Relaxed structures: Pnma Ni2Si(100) on P63/mmc Li3As(10-10)

4 cells of Ni2Si(100) on 3 of Li3As(10-10), with [011] along [0001]; the film is strained by +2.7% and −5.0% in the plane and +2.0% along its normal. The learned potential PET-MAD placed the film on the substrate, for up to three pairs of terminations. DFT then relaxed up to 6 Å on each side of the interface, with the rest of the substrate held and the rest of the film rigid, and the same atoms of each slab alone.

The interface (36 As, 108 Li, 80 Ni and 40 Si atoms), relaxed in r2SCAN+rVV10:
264
Lattice="0 7.748 0 -13.0349 0 0 0 0 48" pbc="T T F"
Li -13.028 5.811 6.715
Li -8.683 5.811 6.715
Li -4.338 5.811 6.715
Li -10.86 0.576 8.023
Li -6.515 0.576 8.023
Li -2.17 0.576 8.023
Li -10.865 3.29 8.023
Li -6.52 3.29 8.023
Li -2.175 3.29 8.023
As -10.857 5.806 7.963
As -6.512 5.806 7.963
As -2.167 5.806 7.963
As -13.033 1.934 9.039
As -8.688 1.934 9.039
As -4.343 1.934 9.039
Li -8.693 4.53 9.18
Li -4.348 4.53 9.18
Li -0.004 4.53 9.18
Li -13.032 7.086 9.184
Li -8.687 7.086 9.184
Li -4.342 7.086 9.184
Li -10.862 1.93 10.385
Li -6.517 1.93 10.385
Li -2.172 1.93 10.385
Li -10.861 5.807 10.437
Li -6.516 5.807 10.437
Li -2.171 5.807 10.437
Li -8.692 0.654 11.647
Li -4.347 0.654 11.647
Li -0.002 0.654 11.647
Li -8.691 3.219 11.645
Li -4.346 3.219 11.645
Li -0.001 3.219 11.645
As -13.033 5.811 11.672
As -8.688 5.811 11.672
As -4.343 5.811 11.672
As -10.862 1.937 12.889
As -6.517 1.937 12.889
As -2.172 1.937 12.889
Li -10.862 4.527 12.889
Li -6.517 4.527 12.889
Li -2.172 4.527 12.889
Li -10.862 7.095 12.889
Li -6.517 7.095 12.889
Li -2.172 7.095 12.889
Li -8.69 1.937 14.143
Li -4.345 1.937 14.143
Li 0 1.937 14.143
Li -8.69 5.811 14.143
Li -4.345 5.811 14.143
Li 0 5.811 14.143
Li -10.862 0.653 15.398
Li -6.517 0.653 15.398
Li -2.172 0.653 15.398
Li -10.862 3.221 15.398
Li -6.517 3.221 15.398
Li -2.172 3.221 15.398
As -10.862 5.811 15.398
As -6.517 5.811 15.398
As -2.172 5.811 15.398
As -8.69 1.937 16.652
As -4.345 1.937 16.652
As 0 1.937 16.652
Li -8.69 4.527 16.652
Li -4.345 4.527 16.652
Li 0 4.527 16.652
Li -8.69 7.095 16.652
Li -4.345 7.095 16.652
Li 0 7.095 16.652
Li -10.862 1.937 17.906
Li -6.517 1.937 17.906
Li -2.172 1.937 17.906
Li -10.862 5.811 17.906
Li -6.517 5.811 17.906
Li -2.172 5.811 17.906
Li -8.69 0.653 19.16
Li -4.345 0.653 19.16
Li 0 0.653 19.16
Li -8.69 3.221 19.16
Li -4.345 3.221 19.16
Li 0 3.221 19.16
As -8.69 5.811 19.16
As -4.345 5.811 19.16
As 0 5.811 19.16
As -10.862 1.937 20.415
As -6.517 1.937 20.415
As -2.172 1.937 20.415
Li -10.862 4.527 20.415
Li -6.517 4.527 20.415
Li -2.172 4.527 20.415
Li -10.862 7.095 20.415
Li -6.517 7.095 20.415
Li -2.172 7.095 20.415
Li -8.69 1.937 21.669
Li -4.345 1.937 21.669
Li 0 1.937 21.669
Li -8.69 5.811 21.669
Li -4.345 5.811 21.669
Li 0 5.811 21.669
Li -10.862 0.653 22.923
Li -6.517 0.653 22.923
Li -2.172 0.653 22.923
Li -10.862 3.221 22.923
Li -6.517 3.221 22.923
Li -2.172 3.221 22.923
As -10.862 5.811 22.923
As -6.517 5.811 22.923
As -2.172 5.811 22.923
Li -13.002 4.521 23.868
As -4.335 1.988 24.121
As -0.029 1.973 24.145
Li -4.301 4.63 24.091
Li -0.004 7.167 24.129
As -8.741 1.881 24.176
Li -8.757 4.497 24.21
Li -8.656 7.013 24.159
Li -4.361 7.146 24.257
Li -6.509 1.813 25.32
Li -2.219 1.56 25.367
Li -10.934 1.869 25.5
Li -2.044 5.775 25.499
Li -6.482 5.599 25.579
Li -10.984 5.897 25.581
Li -0.422 3.313 26.264
Li -4.346 3.405 26.394
Li -8.775 0.49 26.532
Li -8.518 3.155 26.603
As -8.765 5.72 26.616
As -4.192 5.966 26.573
Li -4.37 0.807 26.796
As -13.033 5.682 27.222
Li -12.922 0.512 27.342
As -6.36 2.239 27.682
As -2.201 2.042 27.834
Li -10.62 4.317 27.903
Li -2.301 7.198 27.894
As -10.686 1.681 28.014
Li -5.997 6.923 28.054
Li -2.36 4.724 28.168
Li -10.659 6.85 28.354
Li -12.902 3.175 28.603
Li -7.609 4.76 28.672
Li -4.309 2.931 28.889
Li -7.916 0.997 28.96
Ni -0.072 6.519 29.66
Ni -3.201 0.83 29.992
Ni -6.512 2.882 30.026
Si -12.131 0.822 30.075
Si -2.078 2.79 30.215
Si -5.4 4.904 30.175
Si -8.736 6.786 30.247
Si -5.429 0.899 30.291
Ni -9.899 1.008 30.331
Ni -9.763 4.84 30.284
Si -2.196 6.598 30.482
Ni -6.557 6.766 30.505
Si -8.701 2.898 30.575
Si -11.959 4.739 30.563
Ni -3.254 4.656 30.681
Ni -13.009 2.769 30.914
Ni -1.114 0.69 31.335
Ni -10.954 6.72 31.285
Ni -4.345 2.648 31.398
Ni -7.567 4.731 31.404
Ni -7.565 1.06 31.532
Ni -4.282 6.867 31.528
Ni -0.967 4.963 31.607
Ni -10.71 3.045 31.709
Ni -11.888 1.012 32.419
Si -6.424 2.89 32.441
Si -3.187 0.945 32.465
Ni -2.059 2.88 32.534
Ni -5.319 4.815 32.49
Si -12.951 6.81 32.519
Ni -8.612 6.769 32.507
Si -9.662 4.861 32.608
Si -9.673 1.012 32.7
Si -6.412 6.769 32.856
Ni -5.378 0.964 33.042
Si -3.154 4.832 32.986
Ni -2.118 6.785 33.032
Ni -8.563 2.929 33.091
Ni -11.858 4.915 33.059
Si -12.897 2.931 33.17
Ni -10.707 6.979 33.843
Ni -0.945 1.046 33.865
Ni -4.201 2.997 33.882
Ni -7.44 4.979 33.901
Ni -7.713 0.65 34.117
Ni -4.444 6.475 34.137
Ni -10.867 2.548 34.166
Ni -1.178 4.559 34.157
Ni -3.274 0.775 34.793
Ni -6.535 2.705 34.782
Ni -0.004 6.594 34.824
Ni -9.798 4.67 34.863
Si -11.982 0.766 35.075
Si -2.209 2.693 35.075
Si -5.463 4.626 35.076
Si -8.726 6.589 35.072
Si -5.465 0.77 35.395
Si -8.724 2.707 35.395
Si -11.983 4.644 35.395
Si -2.207 6.581 35.395
Ni -9.787 0.783 35.626
Ni -0.011 2.72 35.626
Ni -3.27 4.657 35.626
Ni -6.528 6.594 35.626
Ni -1.153 0.651 36.338
Ni -4.412 2.588 36.338
Ni -7.671 4.525 36.338
Ni -10.929 6.462 36.338
Ni -7.411 1.162 36.62
Ni -10.669 3.099 36.62
Ni -0.893 5.036 36.62
Ni -4.152 6.973 36.62
Ni -11.83 1.024 37.324
Ni -2.054 2.961 37.324
Ni -5.312 4.898 37.324
Ni -8.571 6.835 37.324
Si -3.116 1.034 37.645
Si -6.375 2.971 37.645
Si -9.634 4.908 37.645
Si -12.893 6.845 37.645
Si -9.642 1.043 37.893
Si -12.901 2.98 37.893
Si -3.125 4.917 37.893
Si -6.384 6.854 37.893
Ni -5.306 1.03 38.226
Ni -8.565 2.967 38.226
Ni -11.824 4.904 38.226
Ni -2.048 6.841 38.226
Ni -0.891 1.151 38.788
Ni -4.15 3.088 38.788
Ni -7.408 5.025 38.788
Ni -10.667 6.962 38.788
Ni -7.639 0.762 39.021
Ni -10.897 2.699 39.021
Ni -1.121 4.636 39.021
Ni -4.38 6.573 39.021
Ni -3.237 0.917 39.935
Ni -6.496 2.854 39.935
Ni -9.755 4.791 39.935
Ni -13.014 6.728 39.935
Ni -9.743 0.941 40.279
Ni -13.002 2.878 40.279
Ni -3.226 4.815 40.279
Ni -6.485 6.752 40.279
Si -11.94 0.923 40.57
Si -5.407 0.931 40.611
Si -8.666 2.868 40.611
Si -2.164 2.86 40.57
Si -11.925 4.805 40.611
Si -5.423 4.797 40.57
Si -8.682 6.734 40.57
Si -2.148 6.742 40.611
Ni -1.102 0.887 41.197
Ni -4.361 2.824 41.197
Ni -7.62 4.761 41.197
Ni -10.878 6.698 41.197
Ni -7.545 0.991 41.367
Ni -10.804 2.929 41.367
Ni -1.028 4.865 41.367
Ni -4.287 6.803 41.367

The strained slab of Pnma Ni2Si(100) alone (80 Ni and 40 Si atoms), relaxed in r2SCAN+rVV10:
120
Lattice="0 7.748 0 -13.0349 0 0 0 0 25.6" pbc="T T F"
Si -11.903 0.906 7.244
Ni -3.193 0.872 7.198
Ni -6.451 2.809 7.199
Si -2.124 2.846 7.245
Ni -9.711 4.744 7.198
Si -5.386 4.785 7.242
Ni -12.97 6.68 7.197
Si -8.645 6.719 7.242
Ni -9.736 0.867 7.632
Si -5.391 0.853 7.581
Ni -12.993 2.801 7.639
Si -8.649 2.789 7.58
Si -11.909 4.724 7.582
Ni -3.219 4.741 7.626
Ni -6.479 6.68 7.631
Si -2.133 6.663 7.578
Ni -1.048 0.805 8.354
Ni -4.304 2.746 8.354
Ni -7.565 4.682 8.353
Ni -10.824 6.618 8.354
Ni -7.473 1.017 8.596
Ni -10.729 2.953 8.598
Ni -0.957 4.889 8.595
Ni -4.215 6.826 8.594
Ni -11.844 0.942 9.544
Si -3.14 0.946 9.54
Si -6.398 2.885 9.54
Ni -2.065 2.876 9.545
Si -9.657 4.822 9.541
Ni -5.327 4.816 9.543
Si -12.917 6.758 9.539
Ni -8.584 6.753 9.543
Si -9.64 0.971 9.947
Si -3.124 4.843 9.942
Si -6.382 6.782 9.947
Si -12.899 2.907 9.954
Ni -5.313 0.978 10.086
Ni -8.571 2.915 10.086
Ni -11.831 4.852 10.085
Ni -2.055 6.787 10.085
Ni -0.922 1.085 10.911
Ni -4.18 3.026 10.911
Ni -7.439 4.963 10.91
Ni -10.697 6.899 10.91
Ni -7.658 0.639 11.175
Ni -10.916 2.575 11.176
Ni -1.143 4.514 11.175
Ni -4.399 6.449 11.174
Ni -3.26 0.776 11.841
Ni -6.518 2.714 11.841
Ni -9.777 4.651 11.841
Ni 0 6.587 11.84
Si -11.966 0.757 12.116
Si -2.189 2.694 12.116
Si -5.448 4.631 12.116
Si -8.707 6.568 12.116
Si -5.445 0.771 12.432
Si -8.703 2.708 12.432
Si -11.962 4.646 12.432
Si -2.186 6.582 12.432
Ni -9.766 0.784 12.663
Ni -13.025 2.721 12.663
Ni -3.249 4.658 12.663
Ni -6.508 6.595 12.663
Ni -1.132 0.653 13.375
Ni -4.391 2.59 13.375
Ni -7.65 4.527 13.375
Ni -10.909 6.464 13.375
Ni -7.39 1.164 13.657
Ni -10.649 3.101 13.657
Ni -0.873 5.038 13.657
Ni -4.131 6.975 13.657
Ni -11.809 1.025 14.36
Ni -2.033 2.962 14.36
Ni -5.291 4.899 14.36
Ni -8.55 6.836 14.36
Si -3.096 1.035 14.681
Si -6.354 2.972 14.681
Si -9.613 4.909 14.681
Si -12.872 6.846 14.681
Si -9.622 1.044 14.929
Si -12.88 2.981 14.929
Si -3.104 4.918 14.929
Si -6.363 6.855 14.929
Ni -5.286 1.032 15.263
Ni -8.544 2.969 15.263
Ni -11.803 4.906 15.263
Ni -2.027 6.843 15.263
Ni -0.87 1.152 15.824
Ni -4.129 3.089 15.824
Ni -7.388 5.026 15.824
Ni -10.646 6.963 15.824
Ni -7.618 0.763 16.058
Ni -10.876 2.7 16.058
Ni -1.1 4.638 16.058
Ni -4.359 6.574 16.058
Ni -3.217 0.918 16.972
Ni -6.475 2.856 16.972
Ni -9.734 4.793 16.972
Ni -12.993 6.729 16.972
Ni -9.723 0.943 17.316
Ni -12.981 2.88 17.316
Ni -3.205 4.817 17.316
Ni -6.464 6.754 17.316
Si -11.919 0.925 17.607
Si -5.386 0.933 17.648
Si -8.645 2.87 17.648
Si -2.143 2.862 17.607
Si -11.904 4.807 17.648
Si -5.402 4.799 17.607
Si -8.661 6.736 17.607
Si -2.128 6.744 17.648
Ni -1.081 0.888 18.234
Ni -4.34 2.825 18.234
Ni -7.599 4.762 18.234
Ni -10.857 6.699 18.234
Ni -7.524 0.993 18.403
Ni -10.783 2.93 18.403
Ni -1.007 4.867 18.403
Ni -4.266 6.804 18.403
